Relaxed surfaces of BaV3O8 (P21/m)

Miller indices refer to the conventional cell with roughly a = 7.4 Å, b = 5.5 Å, c = 8.2 Å, beta = 107.1°. A slab's termination, or an adsorbate's site, needn't be the most stable one. Unless it was free, the lattice is the bulk crystal's, which may come from another functional.

A (001) slab (8 Ba, 64 O and 24 V atoms), relaxed in r2SCAN:
96
Lattice="5.5294 0 0 0 14.8406 0 0 0 31.2785" pbc="T T F"
O 4.147 2.288 7.795
O 4.147 9.708 7.795
Ba 4.147 6.656 8.881
Ba 4.147 14.076 8.881
V 4.147 2.764 9.326
O 2.789 4.177 9.331
O 5.505 4.177 9.331
V 4.147 10.184 9.326
O 2.789 11.598 9.331
O 5.505 11.598 9.331
O 1.382 6.489 9.844
O 1.382 13.91 9.844
O 2.797 1.434 9.895
O 5.497 1.434 9.895
O 2.797 8.854 9.895
O 5.497 8.854 9.895
V 1.382 4.702 10.167
V 1.382 12.122 10.167
V 1.382 0.753 10.552
V 1.382 8.173 10.552
O 4.147 6.137 11.286
O 4.147 13.557 11.286
O 4.147 3.155 11.571
O 4.147 10.575 11.571
O 1.382 4.298 11.757
O 1.382 11.718 11.757
O 1.382 0.818 12.18
O 1.382 8.238 12.18
V 4.147 6.478 12.886
V 4.147 13.898 12.886
O 4.147 0.815 13.117
V 4.147 2.576 13.079
O 4.147 8.235 13.117
V 4.147 9.996 13.079
O 0.007 5.839 13.644
O 2.758 5.839 13.644
O 0.007 13.259 13.644
O 2.758 13.259 13.644
V 1.382 4.478 13.947
V 1.382 11.898 13.947
O 0.001 3.087 13.997
O 2.764 3.087 13.997
O 0.001 10.507 13.997
O 2.763 10.507 13.997
Ba 1.382 0.654 14.856
Ba 1.382 8.074 14.856
O 1.382 4.745 15.561
O 1.382 12.165 15.561
O 4.147 0.245 15.718
O 4.147 7.665 15.718
Ba 4.147 4.336 16.422
Ba 4.147 11.757 16.422
V 4.147 0.512 17.331
O 2.766 1.903 17.281
O 5.528 1.903 17.281
V 4.147 7.932 17.331
O 2.766 9.323 17.281
O 5.528 9.323 17.281
O 2.772 6.572 17.635
O 5.522 6.572 17.635
O 2.772 13.992 17.635
O 5.522 13.992 17.635
V 1.382 2.415 18.199
O 1.382 4.175 18.161
V 1.382 9.835 18.199
O 1.382 11.596 18.161
V 1.382 5.932 18.393
V 1.382 13.353 18.393
O 4.147 4.172 19.099
O 4.147 11.593 19.098
O 4.147 0.692 19.521
O 4.147 8.113 19.522
O 1.382 1.835 19.708
O 1.382 9.255 19.708
O 1.382 6.274 19.993
O 1.382 13.694 19.993
V 4.147 4.237 20.727
V 4.147 11.657 20.727
V 4.147 0.288 21.112
V 4.147 7.709 21.112
O 0.032 3.556 21.384
O 2.732 3.556 21.384
O 4.147 5.921 21.435
O 0.032 10.976 21.384
O 2.732 10.976 21.384
O 4.147 13.341 21.435
O 0.024 0.813 21.948
O 2.741 0.813 21.948
O 0.024 8.233 21.948
O 2.741 8.233 21.948
V 1.382 2.227 21.952
V 1.382 9.647 21.952
Ba 1.382 5.754 22.397
Ba 1.382 13.175 22.397
O 1.382 2.702 23.484
O 1.382 10.123 23.484

A (001) slab (8 Ba, 64 O and 24 V atoms), relaxed in r2SCAN:
96
Lattice="5.5294 0 0 0 14.8406 0 0 0 32.6135" pbc="T T F"
O 4.147 6.375 7.852
O 4.147 13.795 7.852
O 4.147 3.378 8.453
O 4.147 10.798 8.453
V 4.147 6.566 9.411
V 4.147 13.987 9.411
O 4.147 0.926 9.835
O 4.147 8.346 9.835
V 4.147 2.715 9.883
V 4.147 10.135 9.883
O 0.067 5.879 10.131
O 2.697 5.879 10.131
O 0.067 13.3 10.132
O 2.697 13.3 10.132
O 0.042 3.221 10.806
O 2.723 3.221 10.806
V 1.382 4.668 10.78
O 0.042 10.641 10.806
O 2.723 10.641 10.806
V 1.382 12.088 10.78
Ba 1.382 0.663 11.579
Ba 1.382 8.083 11.579
O 1.382 5.108 12.353
O 1.382 12.528 12.353
O 4.147 0.026 12.488
O 4.147 7.446 12.488
Ba 4.147 4.371 13.166
Ba 4.147 11.792 13.166
O 0.015 1.819 13.936
O 2.75 1.819 13.936
O 0.015 9.24 13.936
O 2.75 9.24 13.936
V 4.147 0.426 14.081
V 4.147 7.846 14.081
O 2.788 6.539 14.545
O 5.506 6.539 14.545
O 2.788 13.959 14.545
O 5.506 13.959 14.545
O 1.382 4.094 14.842
O 1.382 11.514 14.842
V 1.382 2.336 14.873
V 1.382 9.756 14.873
V 1.382 5.85 15.237
V 1.382 13.271 15.237
O 4.147 3.907 15.766
O 4.147 11.327 15.766
O 4.147 0.828 16.223
O 4.147 8.248 16.223
O 1.382 1.732 16.39
O 1.382 9.153 16.39
O 1.382 6.073 16.847
O 1.382 13.494 16.847
V 4.147 4.13 17.376
V 4.147 11.55 17.376
V 4.147 0.224 17.74
V 4.147 7.644 17.74
O 4.147 5.887 17.771
O 4.147 13.307 17.772
O 0.023 3.442 18.069
O 2.742 3.442 18.069
O 0.023 10.862 18.069
O 2.742 10.862 18.069
V 1.382 2.134 18.533
V 1.382 9.554 18.533
O 2.779 0.741 18.678
O 5.515 0.741 18.678
O 2.779 8.161 18.678
O 5.515 8.161 18.678
Ba 1.382 5.609 19.447
Ba 1.382 13.029 19.447
O 1.382 2.534 20.125
O 1.382 9.955 20.125
O 4.147 4.872 20.261
O 4.147 12.292 20.261
Ba 4.147 1.897 21.034
Ba 4.147 9.317 21.034
V 4.147 5.313 21.833
O 2.807 6.76 21.807
O 5.487 6.76 21.807
V 4.147 12.733 21.833
O 2.807 14.18 21.807
O 5.487 14.18 21.807
O 2.832 4.101 22.482
O 5.462 4.101 22.482
O 2.832 11.521 22.482
O 5.462 11.521 22.482
V 1.382 7.265 22.73
V 1.382 14.686 22.73
O 1.382 1.634 22.779
O 1.382 9.055 22.779
V 1.382 3.414 23.202
V 1.382 10.834 23.203
O 1.382 6.603 24.161
O 1.382 14.023 24.16
O 1.382 3.605 24.761
O 1.382 11.025 24.761

A (10-1) slab (8 Ba, 64 O and 24 V atoms), relaxed in r2SCAN:
96
Lattice="5.5294 0 0 0 18.6287 0 0 0 30.2881" pbc="T T F"
O 4.147 1.088 7.248
O 4.147 10.403 7.248
V 4.147 1.475 8.774
V 4.147 10.79 8.774
O 4.147 3.247 9.124
O 4.147 12.562 9.125
O 2.795 0.563 9.631
O 5.499 0.563 9.631
O 2.795 9.877 9.631
O 5.499 9.877 9.631
V 1.382 0.781 10.627
V 4.147 4.211 10.616
V 1.382 10.095 10.627
V 4.147 13.526 10.616
O 2.847 5.223 10.79
O 5.447 5.223 10.79
O 2.847 14.538 10.789
O 5.447 14.538 10.789
Ba 4.147 7.626 11.072
Ba 4.147 16.94 11.072
O 1.382 2.216 11.383
O 1.382 11.531 11.383
O 1.382 8.656 11.75
O 1.382 17.97 11.75
O 4.147 3.089 11.979
O 4.147 12.404 11.98
O 4.147 0.371 12.669
O 4.147 9.686 12.669
Ba 1.382 4.377 13.047
Ba 1.382 13.692 13.047
V 4.147 1.882 13.299
V 4.147 11.197 13.299
V 1.382 8.035 13.433
V 1.382 17.35 13.433
O 0.006 6.991 13.489
O 2.759 6.991 13.489
O 0.006 16.306 13.489
O 2.759 16.306 13.489
O 4.147 4.789 14.11
O 4.147 14.104 14.11
O 0.016 2.136 14.243
O 2.748 2.136 14.243
O 0.016 11.45 14.243
O 2.748 11.45 14.243
O 1.382 9.131 14.641
O 1.382 18.446 14.641
V 4.147 6.306 14.714
V 4.147 15.621 14.714
V 1.382 1.76 15.575
O 4.147 8.249 15.647
V 1.382 11.074 15.574
O 4.147 17.563 15.647
O 2.781 5.93 16.045
O 5.513 5.93 16.045
O 2.781 15.244 16.045
O 5.513 15.244 16.045
O 1.382 3.276 16.178
O 1.382 12.591 16.178
O 2.77 1.074 16.799
O 5.524 1.074 16.799
O 2.77 10.389 16.799
O 5.524 10.389 16.799
V 4.147 0.03 16.855
V 4.147 9.345 16.855
V 1.382 6.184 16.989
V 1.382 15.498 16.989
Ba 4.147 3.688 17.242
Ba 4.147 13.003 17.241
O 1.382 7.694 17.62
O 1.382 17.009 17.619
O 1.382 4.976 18.308
O 1.382 14.291 18.309
O 4.147 8.724 18.539
O 4.147 18.039 18.539
O 4.147 5.849 18.906
O 4.147 15.164 18.905
Ba 1.382 0.44 19.216
Ba 1.382 9.754 19.216
O 0.082 2.842 19.499
O 2.683 2.842 19.499
O 0.082 12.157 19.498
O 2.683 12.157 19.498
V 1.382 3.854 19.672
V 4.147 7.285 19.661
V 1.382 13.169 19.672
V 4.147 16.599 19.661
O 0.03 7.503 20.657
O 2.734 7.503 20.657
O 0.03 16.818 20.657
O 2.734 16.818 20.657
O 1.382 4.818 21.164
O 1.382 14.133 21.164
V 1.382 6.59 21.514
V 1.382 15.905 21.514
O 1.382 6.977 23.04
O 1.382 16.292 23.04

A (010) slab (8 Ba, 64 O and 24 V atoms), relaxed in r2SCAN:
96
Lattice="8.2317 0 0 -3.8505 14.1792 0 0 0 26.8921" pbc="T T F"
O 4.274 3.433 8.142
O -1.768 10.522 8.142
O 2.777 0.961 8.3
O -0.832 5.623 8.263
O 4.967 8.051 8.3
O 1.358 12.712 8.264
O 1.587 4.094 8.84
O 3.777 11.183 8.841
O 0.037 1.028 8.856
O 2.227 8.118 8.855
Ba 5.48 1.252 9.109
Ba -0.561 8.341 9.108
V 3.308 4.117 9.249
V -2.734 11.207 9.249
V 1.557 0.494 9.283
V -0.016 4.753 9.343
V 3.747 7.584 9.283
V 2.174 11.842 9.344
O 3.852 5.758 9.519
O -2.19 12.848 9.519
O 7.107 3.736 10.507
O 1.066 10.825 10.507
O 0.233 6.097 10.599
O 2.423 13.186 10.599
O 3.627 3.312 10.742
O -2.414 10.401 10.742
O 2.017 1 10.889
O 4.207 8.09 10.889
O 7.14 1.306 11.922
O 1.099 8.395 11.922
V -0.543 2.99 11.995
V 1.647 10.079 11.995
O 4.386 1.138 12.09
V 3.012 2.036 12.098
O 1.072 3.166 12.085
Ba 5.008 5.574 12.13
V 0.987 6.614 12.081
O -1.655 8.227 12.089
V 5.202 9.125 12.098
O 3.262 10.255 12.085
Ba -1.033 12.664 12.13
V 3.177 13.704 12.081
O 2.432 5.905 12.256
O 4.622 12.995 12.255
O 6.879 3.768 13.322
O 0.838 10.857 13.322
O -0.012 6.174 13.384
O 2.178 13.264 13.384
O 2.203 0.915 13.508
O 4.393 8.005 13.508
O 3.543 3.322 13.57
O -2.498 10.411 13.571
O -0.241 1.184 14.636
O 1.949 8.274 14.637
V 1.204 0.475 14.811
Ba 5.414 1.516 14.762
O 1.119 3.924 14.807
V -0.821 5.054 14.794
O 6.036 5.951 14.802
V 3.394 7.565 14.811
Ba -0.627 8.605 14.762
O 3.309 11.013 14.807
V 1.37 12.143 14.794
O -0.005 13.041 14.803
V 2.734 4.1 14.897
V 4.925 11.19 14.897
O 3.282 5.784 14.97
O -2.759 12.874 14.97
O 0.174 6.089 16.003
O 2.365 13.179 16.003
O 6.796 3.778 16.15
O 0.754 10.867 16.15
O 1.958 0.993 16.293
O 4.149 8.082 16.293
O 3.315 3.353 16.385
O -2.726 10.444 16.385
O 6.571 1.332 17.373
O 0.53 8.421 17.373
V 2.207 2.337 17.549
V 4.397 9.426 17.548
V 7.115 2.972 17.643
V 0.634 6.595 17.609
V 1.074 10.062 17.643
V 2.825 13.685 17.609
Ba 4.942 5.838 17.783
Ba -1.099 12.927 17.784
O 2.154 6.061 18.036
O 4.345 13.151 18.037
O 0.604 2.996 18.052
O 2.795 10.086 18.051
O 3.022 1.467 18.629
O -0.586 6.128 18.592
O 5.213 8.557 18.629
O 1.605 13.218 18.592
O 6.148 3.657 18.75
O 0.108 10.747 18.75

A (11-2) slab (16 Ba, 128 O and 48 V atoms), relaxed in r2SCAN:
192
Lattice="13.7861 0 0 -2.2992 14.5117 0 0 0 28.3474" pbc="T T F"
O 11.67 9.323 7.038
O -0.21 13.916 7.074
O 5.631 2.458 7.163
O 11.686 1.806 7.568
O 3.564 8.713 7.567
O 9.395 7.725 7.787
O 7.728 5.223 8.06
V 10.466 9.113 8.124
O 9.494 10.605 8.322
Ba 8.018 2.197 8.393
V 4.613 2.495 8.435
Ba 0.158 9.083 8.385
O 3.474 3.804 8.497
O 0.933 4.054 8.561
O 6.993 11.525 8.615
V 0.216 14.202 8.573
V 8.302 6.614 8.71
O 3.815 0.915 8.778
O -0.36 6.595 8.803
O 5.474 14 8.79
V 3.579 9.31 9.046
O 2.493 10.667 9.028
V 11.594 2.205 9.102
O 10.483 3.565 9.221
O 0.666 12.717 9.382
O 1.126 0.222 9.511
O 7 7.435 9.46
V 8.256 11.153 9.466
O 11.272 8.942 9.578
V 2.048 4.11 9.666
O 5.637 2.705 9.764
O 5.148 9.421 9.76
O 10.624 0.827 9.904
O 13.103 2.259 9.911
O 2.558 8.07 10.006
O 9.231 6.066 10.055
V 5.009 13.641 10.317
V -0.486 6.191 10.379
O 8.993 12.54 10.416
O 3.317 13.099 10.427
V 1.978 11.798 10.51
O 3.369 5.368 10.553
O 7.889 9.902 10.635
O 2.011 2.676 10.666
V 10.111 4.52 10.785
O 11.784 5.561 10.771
O 0.375 10.44 10.812
O 8.371 3.412 10.896
O 0.854 5.191 10.881
Ba 6.156 5.152 10.861
O 7.35 0.841 10.997
V 0.647 1.364 10.982
V 6.445 8.665 10.977
Ba -1.606 12.443 10.961
V 8.921 14.192 11.047
V 3.204 6.958 11.184
O -0.426 7.796 11.217
O 6.073 12.693 11.164
O 12.811 0.067 11.357
O 4.781 7.422 11.454
Ba 4.303 0.933 11.588
O 3.095 10.627 11.697
O 11.1 3.167 11.83
Ba 10.056 8.009 11.822
V 7.75 2.221 11.976
V -0.226 9.346 11.997
O 7.254 7.672 12.056
O 1.147 12.776 12.086
O 1.435 0.452 12.157
O 6.226 2.865 12.543
O 9.559 5.338 12.501
O 5.698 9.812 12.462
O 12.008 10.009 12.46
O 8.102 14.29 12.525
O -0.075 2.529 12.591
O 2.355 6.994 12.678
V 4.142 10.342 12.95
O 10.282 12.026 13.048
V 12.178 3.056 13.086
O 8.847 1.885 13.158
O 0.837 9.187 13.235
O 4.582 4.94 13.253
O 3.701 14.493 13.297
Ba 7.47 11.71 13.369
Ba 1.8 4.401 13.545
V 0.682 12.716 13.727
O 11.67 7.272 13.781
O -0.993 12.274 13.769
O 12.486 4.582 13.917
O 7.105 5.001 13.876
O 4.511 11.811 13.861
V 5.516 3.83 14.046
V 8.775 5.409 14
V 11.225 11.04 13.978
O 3.983 2.537 14.098
O 3.53 9.206 14.109
O 11.591 1.908 14.249
O 9.745 9.75 14.238
V 10.058 0.615 14.302
V 4.499 13.547 14.347
V 2.05 7.916 14.369
O 0.789 14.375 14.43
O 8.764 7.145 14.487
O 6.17 13.956 14.471
V 12.593 6.24 14.62
O 0.481 6.683 14.579
O 1.605 11.684 14.567
Ba 13.774 0.044 14.803
Ba 5.805 7.247 14.978
O 9.574 4.463 15.05
O -1.348 9.769 15.112
O 8.693 14.017 15.095
O 6.727 2.56 15.19
V 3.396 1.389 15.261
O 2.993 6.93 15.299
V 9.133 8.615 15.398
O 10.919 11.963 15.669
O 9.348 1.58 15.804
O 1.862 1.916 15.756
O 5.173 4.666 15.823
O 3.715 13.619 15.847
O 1.266 8.948 15.887
O 7.577 9.144 15.886
O 0.353 3.993 16.19
O 12.128 6.18 16.262
O 6.021 11.285 16.292
V 7.823 2.224 16.371
V -0.286 9.611 16.351
O 4.474 1.278 16.517
Ba 3.219 10.948 16.525
O 10.18 8.33 16.65
Ba 11.271 3.512 16.759
O 8.494 11.535 16.894
O 2.763 4.378 16.99
O -0.085 11.161 17.131
O 7.202 6.264 17.184
V 10.071 11.998 17.164
V 4.354 4.765 17.3
V 1.141 3.081 17.365
O 8.224 3.604 17.351
Ba 1.094 6.514 17.387
V 6.83 10.292 17.37
O 7.203 1.033 17.452
O -0.886 8.517 17.535
O -1.365 13.766 17.466
Ba 7.118 13.804 17.486
O 1.491 13.396 17.576
V 3.163 14.437 17.563
O -0.224 1.769 17.681
O 5.385 9.054 17.713
V 11.297 7.159 17.837
O 9.906 13.589 17.794
O 9.957 5.858 17.921
O 4.281 6.416 17.932
V 8.266 5.315 18.03
V -0.025 12.765 17.969
O 10.717 10.886 18.341
O 4.043 12.891 18.292
O 2.471 2.186 18.436
O 4.95 3.617 18.444
O 9.936 1.74 18.583
O 8.127 9.535 18.587
V 13.525 0.334 18.681
O 0.662 4.223 18.836
O 2.002 10.015 18.769
V 5.019 7.803 18.882
O 6.275 11.522 18.887
O 12.609 6.24 18.965
O 5.091 0.88 19.127
V 3.98 2.24 19.246
O 10.781 8.29 19.319
V 9.695 9.647 19.301
O -0.152 12.361 19.545
O 11.758 3.53 19.57
O 7.8 4.957 19.558
V 4.973 12.343 19.637
O 6.281 7.432 19.733
O 0.855 0.391 19.786
V -0.727 4.755 19.774
O 12.1 0.641 19.85
V 10.961 1.95 19.912
Ba 7.556 2.248 19.954
O 3.78 8.352 20.025
Ba -0.67 9.874 19.963
V 2.808 9.844 20.224
O 5.546 13.734 20.287
O 3.88 11.232 20.561
O 3.887 2.639 20.779
O 9.711 10.244 20.781
O 9.943 1.987 21.185
O -0.301 5.041 21.273
O 1.604 9.633 21.31
